Relaxed surfaces of Hf2ZrC3 (P-3m1)

Miller indices refer to the conventional cell with roughly a = 3.3 Å, c = 8.1 Å. A slab's termination, or an adsorbate's site, needn't be the most stable one. Unless it was free, the lattice is the bulk crystal's, which may come from another functional.

A (10-12) slab (12 C, 8 Hf and 4 Zr atoms), relaxed in RPBE:
24
Lattice="3.321 0 0 0 9.9629 0 0 0 22.0689" pbc="T T F"
C 1.66 1.658 7.517
C 1.66 4.959 7.499
C 1.66 8.328 7.516
Hf 0 0.008 7.62
Hf 0 3.308 7.61
Zr 0 6.647 7.586
C 0 3.303 9.849
C 0 0.001 9.862
Hf 1.66 1.655 9.887
Zr 1.66 4.982 9.875
C 0 6.659 9.853
Hf 1.66 8.308 9.879
C 1.66 1.643 12.216
Zr 0 3.32 12.194
C 1.66 5 12.22
Hf 0 6.648 12.182
C 1.66 8.302 12.207
Hf 0 9.958 12.19
Hf 1.66 8.295 14.449
Zr 1.66 1.655 14.483
Hf 1.66 4.994 14.459
C 0 3.343 14.57
C 0 6.645 14.552
C 0 9.938 14.553

A (10-12) slab with H added as an adsorbate (24 C, 1 H, 16 Hf and 8 Zr atoms), relaxed in RPBE with the first 24 atoms held:
49
Lattice="6.642 0 0 0 9.9629 0 0 0 22.0689" pbc="T T F"
C 1.66 4.959 6.249
C 4.981 4.959 6.249
C 1.66 1.658 6.267
C 4.981 1.658 6.267
Zr 0 6.647 6.336
Zr 3.321 6.647 6.336
C 1.66 8.328 6.266
C 4.981 8.328 6.266
Hf 0 0.008 6.37
Hf 3.321 0.008 6.37
Hf 0 3.308 6.36
Hf 3.321 3.308 6.36
C 0 0.001 8.612
C 3.321 0.001 8.612
Hf 1.66 1.655 8.637
Hf 4.981 1.655 8.637
C 0 3.303 8.599
C 3.321 3.303 8.599
Zr 1.66 4.982 8.625
Zr 4.981 4.982 8.625
C 0 6.659 8.603
C 3.321 6.659 8.603
Hf 1.66 8.308 8.629
Hf 4.981 8.308 8.629
Zr 0 3.317 10.946
Zr 3.321 3.324 10.943
Hf 0 6.651 10.933
Hf 3.321 6.659 10.921
Hf 3.321 9.949 10.928
Hf 0 9.955 10.937
C 1.658 1.646 10.976
C 4.984 1.646 10.976
C 1.656 4.997 10.986
C 4.986 4.996 10.986
C 1.662 8.304 10.96
C 4.98 8.304 10.96
Zr 1.69 1.626 13.218
Zr 4.952 1.626 13.218
Hf 1.689 5.031 13.204
Hf 4.953 5.032 13.204
Hf 1.657 8.298 13.199
Hf 4.985 8.298 13.199
C 3.321 3.35 13.322
C 0 6.661 13.301
C 3.321 6.657 13.31
C 0 9.94 13.31
C 3.321 9.95 13.297
C 0 3.365 13.385
H 0.001 3.043 14.472
